Relaxed structures: P3121 BeF2(10-10) on I4/mcm AgAuF4(101)

3 cells of BeF2(10-10) on 2 of AgAuF4(101), with [1-21-3] along [1-1-1]; the film is strained by +0.6% and −3.4% in the plane and +0.9% along its normal. The learned potential PET-MAD placed the film on the substrate, for up to three pairs of terminations. DFT then relaxed up to 6 Å on each side of the interface, with the rest of the substrate held and the rest of the film rigid, and the same atoms of each slab alone.

The interface (20 Ag, 20 Au, 45 Be and 170 F atoms), relaxed in r2SCAN+rVV10:
255
Lattice="2.8116 6.0894 0 -8.4349 6.0894 0 0 0 61.44" pbc="T T F"
F -4.515 5.932 6.967
F -4.556 3.489 8.149
Au -5.535 5.15 8.354
F -6.518 6.805 8.617
F -1.239 1.208 9.308
F -3.776 7.201 9.444
Ag -2.948 2.689 9.552
Ag -5.597 8.77 9.577
F -3.827 10.412 9.77
F 1.744 4.805 10.502
F -3.679 4.741 10.641
Au -0.147 0.427 10.714
F 0.798 2.126 10.94
Au -2.783 6.441 10.894
F -1.874 8.133 11.156
F -1.893 2.547 11.845
F -4.676 8.577 11.86
Ag 0.029 4.105 12.11
Ag -5.685 4.155 12.054
F -7.523 5.782 12.185
F -1.77 5.68 12.371
F -4.697 6.143 13.146
F 0.963 6.199 13.143
Au -5.644 7.833 13.371
Au -0.024 7.868 13.374
F -3.819 3.446 13.593
F -6.583 9.524 13.606
F -0.983 3.865 14.373
F -3.795 9.954 14.373
Ag -2.812 5.487 14.637
Ag -5.623 11.576 14.637
F -6.606 7.109 14.901
F -0.983 7.109 14.901
F -0.983 1.41 15.651
F -3.795 7.5 15.651
Au 0 3.091 15.884
Au -2.812 9.181 15.884
F -4.64 4.773 16.117
F 0.983 4.773 16.117
F -1.828 5.163 16.867
F -4.64 11.252 16.867
Ag -5.623 6.785 17.131
Ag 0 6.785 17.131
F 0.983 2.318 17.395
F -1.828 8.408 17.395
F -1.828 2.708 18.145
F -4.64 8.798 18.145
Au -2.812 4.39 18.378
Au -5.623 10.479 18.378
F -3.795 6.071 18.611
F 1.828 6.071 18.611
F -6.606 6.461 19.361
F -0.983 6.461 19.361
Ag 0 1.994 19.625
Ag -2.812 8.083 19.625
F -3.795 3.616 19.889
F -6.606 9.706 19.889
F -0.983 4.006 20.639
F -3.795 10.096 20.639
Au -5.623 5.688 20.872
Au 0 5.688 20.872
F -4.64 7.369 21.105
F 0.983 7.369 21.105
F -7.452 7.759 21.855
F -1.828 7.759 21.855
Ag -2.812 3.292 22.119
Ag -5.623 9.382 22.119
F -4.64 4.915 22.383
F 0.983 4.915 22.383
F -1.828 5.305 23.133
F -4.64 11.394 23.133
Au 0 0.897 23.366
Au -2.812 6.986 23.366
F -0.983 2.578 23.599
F -3.795 8.667 23.599
F -3.795 2.968 24.349
F -6.606 9.057 24.349
Ag -5.623 4.59 24.613
Ag 0 4.59 24.613
F -3.795 6.213 24.877
F 1.828 6.213 24.877
F -6.606 6.603 25.627
F -0.983 6.603 25.627
Au -2.812 2.195 25.86
Au -5.623 8.284 25.86
F -1.828 3.876 26.093
F -4.64 9.965 26.093
F -4.64 4.266 26.843
F 0.983 4.266 26.843
Ag -2.812 5.889 27.107
Ag -5.623 11.978 27.107
F -1.828 1.421 27.371
F -4.64 7.511 27.371
F -7.429 7.914 28.143
F -1.856 7.943 28.128
Au 0.04 3.5 28.378
Au -2.814 9.625 28.352
F -6.583 5.218 28.592
F -0.928 5.179 28.592
F -3.705 5.675 29.402
F 1.795 5.64 29.469
Ag -5.607 7.239 29.64
Ag 0.028 7.266 29.598
F -3.813 8.881 29.846
F -0.888 2.714 29.906
F -3.641 3.22 30.599
F -6.575 9.299 30.739
Au -2.665 4.896 30.872
Au -5.605 10.972 30.941
F -7.465 6.573 31.138
F -1.69 6.571 31.124
F -4.429 6.953 31.846
Ag -2.694 8.68 31.995
Ag 0.017 2.45 32.334
F -1.656 4.093 32.311
F -4.544 10.227 32.369
F -4.677 4.547 33.134
Au -5.526 6.287 33.278
F -6.31 8.033 33.465
F -0.461 0.688 34.016
F -2.668 7.778 34.209
F 0.033 3.766 34.431
F -6.695 5.64 34.736
Be -8.027 6.43 35.134
Be -0.743 4.209 35.517
Be -2.972 8.297 35.491
F -0.808 5.655 35.985
F -7.53 7.665 35.998
F -2.696 9.679 36
F -5.816 11.534 36.243
F -1.755 3.369 36.301
F -3.678 7.417 36.491
F -0.811 7.928 37.043
F 0.907 3.839 37.14
F -5.529 5.869 37.202
Be -5.268 4.364 37.323
Be -0.624 6.416 37.312
Be -7.229 8.392 37.273
Be -2.752 3.075 37.451
Be 1.821 5.093 37.477
Be -4.733 7.13 37.597
F -3.771 4.206 37.698
F -5.734 8.286 37.7
F 0.798 6.199 37.866
F -1.684 5.925 38.326
F 0.309 1.765 38.417
F -3.398 9.884 38.41
F -5.729 10.891 38.715
F -1.99 2.809 38.761
F -3.976 6.918 38.922
Be -0.635 2.439 39.421
Be -2.566 6.535 39.438
Be -4.386 10.553 39.404
F 0.021 3.74 39.951
F -6.55 5.762 39.952
F -1.846 7.803 39.95
F -0.877 1.48 40.598
F -2.752 5.54 40.598
F -4.626 9.599 40.598
F -4.593 3.918 41.114
F 0.093 5.948 41.114
F -6.468 7.978 41.114
Be 0.23 4.435 41.306
Be -6.33 6.465 41.306
Be -1.644 8.494 41.306
Be -3.822 5.145 41.643
Be 0.864 7.175 41.643
Be -5.696 9.205 41.643
F 1.666 4.202 41.84
F -4.894 6.232 41.84
F -0.208 8.262 41.84
F -0.814 3.915 42.329
F -7.375 5.945 42.329
F -2.688 7.975 42.329
F -3.102 4.864 42.974
F 1.585 6.894 42.974
F -4.976 8.924 42.974
Be 0.2 0.453 43.466
Be -1.675 4.513 43.466
Be -3.549 8.572 43.466
F -0.964 5.79 43.976
F -7.524 7.819 43.976
F -2.838 9.849 43.976
F -1.814 3.51 44.627
F -3.689 7.569 44.627
F -5.563 11.629 44.627
F 1.03 3.918 45.143
F -5.531 5.948 45.143
F -0.844 7.978 45.143
Be -5.393 4.435 45.335
Be -0.707 6.465 45.335
Be -7.268 8.494 45.335
Be -2.885 3.115 45.672
Be 1.801 5.145 45.672
Be -4.759 7.175 45.672
F -3.957 4.202 45.869
F 0.729 6.232 45.869
F -5.831 8.262 45.869
F 0.123 1.885 46.358
F -1.751 5.945 46.358
F -3.626 10.005 46.358
F -2.164 2.834 47.004
F -4.039 6.894 47.004
F -5.913 10.953 47.004
Be -0.737 2.483 47.496
Be -2.612 6.543 47.496
Be -4.486 10.602 47.496
F -0.027 3.76 48.005
F -6.587 5.789 48.005
F -1.901 7.819 48.005
F -0.877 1.48 48.657
F -2.752 5.54 48.657
F -4.626 9.599 48.657
F -4.593 3.918 49.173
F 0.093 5.948 49.173
F -6.468 7.978 49.173
Be 0.226 4.431 49.368
Be -6.335 6.461 49.368
Be -1.648 8.49 49.368
Be -3.821 5.149 49.701
Be 0.865 7.179 49.701
Be -5.695 9.209 49.701
F 1.665 4.206 49.906
F -4.896 6.236 49.906
F -0.21 8.266 49.906
F -0.804 3.894 50.396
F -7.365 5.923 50.396
F -2.679 7.953 50.396
F -3.079 4.886 51.027
F 1.607 6.916 51.027
F -4.954 8.946 51.027
Be -1.662 4.502 51.533
Be -8.222 6.532 51.533
Be -3.536 8.562 51.533
F -0.902 5.702 52.089
F -7.463 7.732 52.089
F -2.777 9.762 52.089
F -1.915 3.401 52.621
F -3.789 7.46 52.621
F -5.663 11.52 52.621
Be -3.125 3.099 53.426
F 0.942 3.792 53.362
Be 1.561 5.129 53.426
F -5.618 5.822 53.362
Be -5 7.159 53.426
F -0.932 7.852 53.362
Be 1.007 2.226 53.577
Be -5.553 4.255 53.577
Be -0.867 6.285 53.577
F -4.021 4.105 54.013
F 0.665 6.135 54.013
F -5.896 8.165 54.013
F 0.018 1.623 54.422
F -1.856 5.682 54.422
F -3.731 9.742 54.422

The strained slab of P3121 BeF2(10-10) alone (45 Be and 90 F atoms), relaxed in r2SCAN+rVV10:
135
Lattice="2.8116 6.0894 0 -8.4349 6.0894 0 0 0 33.6" pbc="T T F"
F -7.898 6.122 6.596
F -0.277 3.647 7.036
F -2.282 7.806 6.956
Be -7.938 6.498 7.926
Be -0.935 4.266 8.089
Be -2.889 8.379 8.065
F -2.742 9.82 8.54
F -0.813 5.709 8.558
F -7.383 7.761 8.563
F -1.862 3.491 9.036
F -5.667 11.677 9.043
F -3.75 7.592 9.053
F 0.986 3.927 9.732
F -5.549 5.966 9.723
F -0.885 7.982 9.699
Be -5.346 4.451 9.885
Be -0.665 6.462 9.886
Be -7.212 8.492 9.894
Be -2.858 3.136 10.154
Be 1.813 5.18 10.175
Be -4.736 7.212 10.175
F -3.896 4.248 10.394
F 0.768 6.283 10.445
F -5.772 8.322 10.43
F 0.196 1.854 10.916
F -1.694 5.918 10.904
F -3.541 9.98 10.917
F -2.084 2.855 11.461
F -3.957 6.93 11.478
F -5.826 10.979 11.464
Be -0.685 2.481 12.017
Be -2.559 6.544 12.019
Be -4.429 10.602 12.017
F 0.024 3.756 12.537
F -6.531 5.787 12.538
F -1.839 7.814 12.537
F -0.85 1.493 13.187
F -2.725 5.552 13.187
F -4.599 9.612 13.187
F -4.566 3.931 13.703
F 0.12 5.961 13.703
F -6.441 7.991 13.703
Be 0.257 4.447 13.895
Be -6.303 6.477 13.895
Be -1.617 8.507 13.895
Be -3.795 5.158 14.232
Be 0.891 7.188 14.232
Be -5.669 9.217 14.232
F -2.993 2.185 14.429
F 1.693 4.215 14.429
F -4.867 6.245 14.429
F -0.787 3.928 14.918
F -7.348 5.958 14.918
F -2.661 7.987 14.918
F -3.075 4.877 15.563
F 1.612 6.906 15.563
F -4.949 8.936 15.563
Be -1.647 4.526 16.055
Be -8.208 6.555 16.055
Be -3.522 8.585 16.055
F -0.937 5.802 16.564
F -7.497 7.832 16.564
F -2.811 9.862 16.564
F -1.787 3.523 17.216
F -3.662 7.582 17.216
F -5.536 11.642 17.216
F 1.057 3.931 17.732
F -5.503 5.961 17.732
F -0.817 7.991 17.732
Be -5.366 4.447 17.924
Be -0.68 6.477 17.924
Be -7.24 8.507 17.924
Be -2.858 3.128 18.261
Be 1.828 5.158 18.261
Be -4.732 7.188 18.261
F -3.93 4.215 18.458
F 0.756 6.245 18.458
F -5.804 8.274 18.458
F 0.15 1.898 18.947
F -1.724 5.958 18.947
F -3.599 10.017 18.947
F -2.137 2.847 19.592
F -4.012 6.906 19.592
F -5.886 10.966 19.592
Be -0.71 2.496 20.084
Be -2.585 6.555 20.084
Be -4.459 10.615 20.084
F 0 3.772 20.594
F -6.56 5.802 20.594
F -1.874 7.832 20.594
F -0.85 1.493 21.245
F -2.725 5.552 21.245
F -4.599 9.612 21.245
F -4.566 3.931 21.761
F 0.12 5.961 21.761
F -6.441 7.991 21.761
Be 0.253 4.444 21.957
Be -6.307 6.473 21.957
Be -1.621 8.503 21.957
Be -3.794 5.162 22.29
Be 0.892 7.192 22.29
Be -5.668 9.221 22.29
F -2.994 2.189 22.494
F 1.692 4.219 22.494
F -4.869 6.249 22.494
F -0.777 3.906 22.985
F -7.338 5.936 22.985
F -2.651 7.966 22.985
F -3.052 4.899 23.616
F 1.634 6.928 23.616
F -4.927 8.958 23.616
Be -1.635 4.515 24.121
Be -8.195 6.545 24.121
Be -3.509 8.575 24.121
F -0.875 5.715 24.678
F -7.435 7.745 24.678
F -2.749 9.774 24.678
F -1.887 3.413 25.21
F -3.762 7.473 25.21
F -5.636 11.533 25.21
Be -3.098 3.112 26.015
F 0.97 3.805 25.95
Be 1.588 5.142 26.015
F -5.591 5.835 25.95
Be -4.973 7.171 26.015
F -0.905 7.864 25.95
Be 1.034 2.238 26.166
Be -5.526 4.268 26.166
Be -0.84 6.298 26.166
F -3.994 4.118 26.602
F 0.692 6.148 26.602
F -5.869 8.178 26.602
F 0.046 1.635 27.01
F -1.829 5.695 27.01
F -3.703 9.755 27.01

The interface (20 Ag, 20 Au, 45 Be and 170 F atoms), relaxed in r2SCAN+rVV10:
255
Lattice="2.8116 6.0894 0 -8.4349 6.0894 0 0 0 61.44" pbc="T T F"
F -4.515 5.932 6.882
F -4.556 3.489 8.064
Au -5.535 5.15 8.27
F -6.518 6.805 8.532
F -1.239 1.208 9.223
F -3.776 7.201 9.359
Ag -2.948 2.689 9.467
Ag -5.597 8.77 9.492
F -3.827 10.412 9.685
F 1.744 4.805 10.417
Au -0.147 0.427 10.63
F -3.679 4.741 10.556
Au -2.783 6.441 10.809
F 0.798 2.126 10.856
F -1.874 8.133 11.071
F -1.893 2.547 11.76
F -4.676 8.577 11.775
Ag 0.029 4.105 12.025
Ag -5.685 4.155 11.969
F -7.523 5.782 12.1
F -1.77 5.68 12.286
F -4.697 6.143 13.061
F 0.963 6.199 13.058
Au -5.644 7.833 13.286
Au -0.024 7.868 13.289
F -3.819 3.446 13.508
F -6.583 9.524 13.521
F -0.983 3.865 14.288
F -3.795 9.954 14.288
Ag -2.812 5.487 14.552
Ag -5.623 11.576 14.552
F -6.606 7.109 14.816
F -0.983 7.109 14.816
F -0.983 1.41 15.566
F -3.795 7.5 15.566
Au 0 3.091 15.799
Au -2.812 9.181 15.799
F -4.64 4.773 16.033
F 0.983 4.773 16.033
F -1.828 5.163 16.782
F -4.64 11.252 16.782
Ag -5.623 6.785 17.046
Ag 0 6.785 17.046
F 0.983 2.318 17.31
F -1.828 8.408 17.31
F -1.828 2.708 18.06
F -4.64 8.798 18.06
Au -2.812 4.39 18.293
Au -5.623 10.479 18.293
F -3.795 6.071 18.527
F 1.828 6.071 18.527
F -6.606 6.461 19.276
F -0.983 6.461 19.276
Ag 0 1.994 19.54
Ag -2.812 8.083 19.54
F -3.795 3.616 19.804
F -6.606 9.706 19.804
F -0.983 4.006 20.554
F -3.795 10.096 20.554
Au -5.623 5.688 20.787
Au 0 5.688 20.787
F -4.64 7.369 21.021
F 0.983 7.369 21.021
F -7.452 7.759 21.77
F -1.828 7.759 21.77
Ag -2.812 3.292 22.034
Ag -5.623 9.382 22.034
F -4.64 4.915 22.298
F 0.983 4.915 22.298
F -1.828 5.305 23.048
F -4.64 11.394 23.048
Au 0 0.897 23.281
Au -2.812 6.986 23.281
F -0.983 2.578 23.515
F -3.795 8.667 23.515
F -3.795 2.968 24.264
F -6.606 9.057 24.264
Ag -5.623 4.59 24.528
Ag 0 4.59 24.528
F -3.795 6.213 24.792
F 1.828 6.213 24.792
F -6.606 6.603 25.542
F -0.983 6.603 25.542
Au -2.812 2.195 25.775
Au -5.623 8.284 25.775
F -1.828 3.876 26.009
F -4.64 9.965 26.009
F -4.64 4.266 26.758
F 0.983 4.266 26.758
Ag -2.812 5.889 27.022
Ag -5.623 11.978 27.022
F -1.828 1.421 27.286
F -4.64 7.511 27.286
F -7.449 7.923 28.026
F -1.849 7.937 28.054
Au -0.004 3.497 28.255
Au -2.76 9.635 28.326
F -0.977 5.177 28.492
F -6.513 5.235 28.577
F 1.729 5.745 29.16
F -3.725 5.723 29.516
Ag -0.013 7.324 29.527
Ag -5.567 7.268 29.638
F -0.959 2.725 29.751
F -3.652 8.897 29.894
F -6.639 9.35 30.352
F -3.476 3.246 30.647
Au -5.725 11.043 30.629
Au -2.534 4.948 30.871
F -7.646 6.638 30.922
F -1.689 6.695 31.148
F -4.812 10.22 32.093
F -1.316 4.186 32.181
F -4.76 5.075 32.283
F -5.623 7.652 32.305
Ag -2.418 8.723 32.31
Ag 0.753 3.198 32.554
Au -6.113 6.041 33.234
F -7.575 7.261 34.003
F -3.525 10.277 34.127
F -0.904 8.39 34.22
F 1.027 4.05 34.68
F -2.349 4.376 34.908
F -1.254 2.191 35.134
Be -2.705 2.809 35.173
F -3.815 7.976 35.195
Be 0.011 1.328 35.379
Be -3.81 9.526 35.48
F 2.334 6.011 35.627
F -5.634 6.175 35.559
Be 1.902 4.534 35.79
Be -2.126 5.389 35.944
F -5.217 9.831 35.964
Be -4.509 6.917 36.14
F -0.801 5.779 36.477
F -7.54 7.955 36.538
F -2.751 9.828 36.544
F -3.322 5.962 36.572
F -3.234 2.837 36.698
F 1.251 4.539 37.225
F -5.091 7.534 37.414
Be -1.726 9.234 37.522
Be -0.032 5.16 37.723
Be -6.63 7.492 37.715
F -2.367 7.968 38.148
F -7.173 6.11 38.176
F -0.964 4.053 38.255
F -4.291 4.135 38.704
F 0.191 6.24 38.79
F -6.614 8.436 38.941
F -0.842 1.815 39.342
F -4.566 9.95 39.294
F -2.646 5.853 39.424
Be -2.801 7.381 39.516
Be -4.671 11.469 39.497
Be -1.001 3.31 39.613
Be -5.372 8.741 39.838
Be -3.42 4.605 39.9
Be 1.229 6.659 39.87
F 2.319 5.594 40.04
F -4.269 7.649 39.969
F -2.384 3.521 40.252
F 0.092 3.853 40.556
F -6.469 5.882 40.556
F -1.783 7.912 40.556
F -4.181 4.934 41.202
F 0.505 6.963 41.202
F -6.056 8.993 41.202
Be 0.952 3.255 41.694
Be -5.608 5.285 41.694
Be -0.922 7.314 41.694
F 0.242 1.978 42.203
F -1.633 6.038 42.203
F -3.507 10.097 42.203
F 1.092 4.258 42.855
F -5.468 6.287 42.855
F -0.782 8.317 42.855
F -1.752 3.849 43.371
F -3.627 7.909 43.371
F -5.501 11.968 43.371
Be -0.015 1.303 43.562
Be -1.89 5.363 43.562
Be -3.764 9.422 43.562
Be -2.524 2.623 43.9
Be -4.398 6.682 43.9
Be -6.272 10.742 43.9
F -1.452 1.536 44.097
F -3.326 5.595 44.097
F -5.2 9.655 44.097
F -0.845 5.882 44.586
F -7.406 7.912 44.586
F -2.72 9.942 44.586
F -3.244 2.904 45.231
F 1.442 4.934 45.231
F -5.119 6.963 45.231
Be 0.015 5.285 45.723
Be -6.545 7.314 45.723
Be -1.859 9.344 45.723
F -0.696 4.008 46.232
F -7.256 6.038 46.232
F -2.57 8.068 46.232
F -4.531 4.258 46.884
F 0.155 6.288 46.884
F -6.406 8.317 46.884
F -0.815 1.819 47.4
F -2.689 5.879 47.4
F -4.564 9.939 47.4
Be -0.953 3.333 47.592
Be -2.827 7.392 47.592
Be -4.701 11.452 47.592
Be -3.461 4.652 47.929
Be 1.225 6.682 47.929
Be -5.335 8.712 47.929
F -2.389 3.566 48.126
F 2.297 5.595 48.126
F -4.263 7.625 48.126
F 0.092 3.853 48.615
F -6.469 5.882 48.615
F -1.783 7.912 48.615
F -4.189 4.928 49.26
F 0.498 6.958 49.26
F -6.063 8.988 49.26
Be 0.959 3.287 49.761
Be -5.601 5.317 49.761
Be -0.915 7.347 49.761
F 0.245 2.033 50.327
F -1.63 6.093 50.327
F -3.504 10.152 50.327
F 1.118 4.337 50.883
F -5.443 6.366 50.883
F -0.757 8.396 50.883
F -1.709 3.884 51.502
F -3.583 7.944 51.502
F -5.458 12.004 51.502
Be -0.039 1.339 51.67
Be -1.913 5.399 51.67
Be -3.787 9.459 51.67
Be -2.519 2.658 51.973
Be -4.394 6.718 51.973
Be -6.268 10.778 51.973
F -1.486 1.538 52.153
F -3.36 5.598 52.153
F -5.235 9.658 52.153
F -0.883 5.893 52.729
F -7.443 7.923 52.729
F -2.757 9.953 52.729
F -3.307 2.903 53.281
F 1.379 4.933 53.281
F -5.181 6.963 53.281
Be -0.086 4.959 53.641
Be -6.646 6.989 53.641
Be -1.96 9.019 53.641
F -0.716 4.073 54.527
F -7.276 6.103 54.527
F -2.59 8.133 54.527

The strained slab of P3121 BeF2(10-10) alone (45 Be and 90 F atoms), relaxed in r2SCAN+rVV10:
135
Lattice="2.8116 6.0894 0 -8.4349 6.0894 0 0 0 33.6" pbc="T T F"
F 0.909 3.928 6.997
F -2.595 4.552 7.028
F -5.457 5.966 6.99
F -4.128 8.266 7.043
F -1.27 8.421 6.955
F 2.1 6.306 7.083
F -1.566 2.466 7.582
Be -3.007 3.085 7.561
Be -0.463 1.528 7.719
Be 1.841 4.816 7.654
Be -4.713 6.941 7.748
Be -3.913 9.584 7.692
F -5.095 10.448 7.747
Be -2.229 5.655 7.939
F -3.374 6.409 8.455
F -0.92 5.832 8.622
F -2.911 9.893 8.746
F 0.512 1.756 8.815
F -5.457 7.518 9.01
F -3.293 3.318 9.124
F 1.412 5.087 9.178
Be 0.017 5.288 9.768
Be -6.765 7.438 9.784
Be -1.867 9.425 9.788
F -0.658 4.014 10.313
F -7.16 6.047 10.317
F -2.387 8.077 10.326
F 0.141 6.308 10.931
F -4.581 4.325 10.974
F -6.552 8.388 10.995
F -0.821 1.814 11.484
F -2.667 5.873 11.483
F -4.586 9.93 11.455
Be -2.801 7.397 11.64
Be -0.95 3.332 11.664
Be -4.685 11.448 11.651
Be -3.475 4.661 12.003
Be 1.21 6.674 11.999
Be -5.386 8.711 11.975
F -4.291 7.616 12.064
F -2.41 3.552 12.153
F 2.293 5.589 12.154
F 0.084 3.836 12.703
F -6.477 5.866 12.703
F -1.79 7.896 12.703
F -4.189 4.917 13.348
F 0.497 6.947 13.348
F -6.063 8.977 13.348
Be 0.944 3.239 13.84
Be -5.616 5.269 13.84
Be -0.93 7.298 13.84
F 0.234 1.962 14.35
F -1.641 6.022 14.35
F -3.515 10.081 14.35
F 1.084 4.242 15.001
F -5.476 6.271 15.001
F -0.79 8.301 15.001
F -1.76 3.833 15.517
F -3.634 7.893 15.517
F -5.509 11.952 15.517
Be -0.023 1.287 15.709
Be -1.898 5.346 15.709
Be -3.772 9.406 15.709
Be -2.531 2.607 16.046
Be -4.406 6.666 16.046
Be -6.28 10.726 16.046
F -1.459 1.52 16.243
F -3.334 5.579 16.243
F -5.208 9.639 16.243
F -0.853 5.866 16.732
F -7.414 7.896 16.732
F -2.728 9.926 16.732
F -3.252 2.888 17.378
F 1.434 4.917 17.378
F -5.126 6.947 17.378
Be 0.007 5.269 17.87
Be -6.553 7.298 17.87
Be -1.867 9.328 17.87
F -0.703 3.992 18.379
F -7.264 6.022 18.379
F -2.578 8.051 18.379
F -4.539 4.242 19.031
F 0.147 6.271 19.031
F -6.413 8.301 19.031
F -0.823 1.803 19.547
F -2.697 5.863 19.547
F -4.572 9.922 19.547
Be -0.96 3.317 19.738
Be -2.835 7.376 19.738
Be -4.709 11.436 19.738
Be -3.469 4.636 20.075
Be 1.217 6.666 20.075
Be -5.343 8.696 20.075
F -2.397 3.549 20.273
F 2.289 5.579 20.273
F -4.271 7.609 20.273
F 0.084 3.836 20.762
F -6.477 5.866 20.762
F -1.79 7.896 20.762
F -4.196 4.912 21.407
F 0.49 6.942 21.407
F -6.071 8.972 21.407
Be 0.951 3.271 21.907
Be -5.609 5.301 21.907
Be -0.923 7.331 21.907
F 0.237 2.017 22.474
F -1.638 6.077 22.474
F -3.512 10.136 22.474
F 1.11 4.321 23.03
F -5.45 6.35 23.03
F -0.764 8.38 23.03
F -1.717 3.868 23.648
F -3.591 7.928 23.648
F -5.466 11.988 23.648
Be -0.046 1.323 23.816
Be -1.921 5.383 23.816
Be -3.795 9.442 23.816
Be -2.527 2.642 24.119
Be -4.401 6.702 24.119
Be -6.276 10.761 24.119
F -1.494 1.522 24.299
F -3.368 5.582 24.299
F -5.242 9.642 24.299
F -0.891 5.877 24.875
F -7.451 7.907 24.875
F -2.765 9.937 24.875
F -3.314 2.887 25.427
F 1.372 4.917 25.427
F -5.189 6.947 25.427
Be -0.094 4.943 25.788
Be -6.654 6.973 25.788
Be -1.968 9.003 25.788
F -0.724 4.057 26.673
F -7.284 6.087 26.673
F -2.598 8.117 26.673
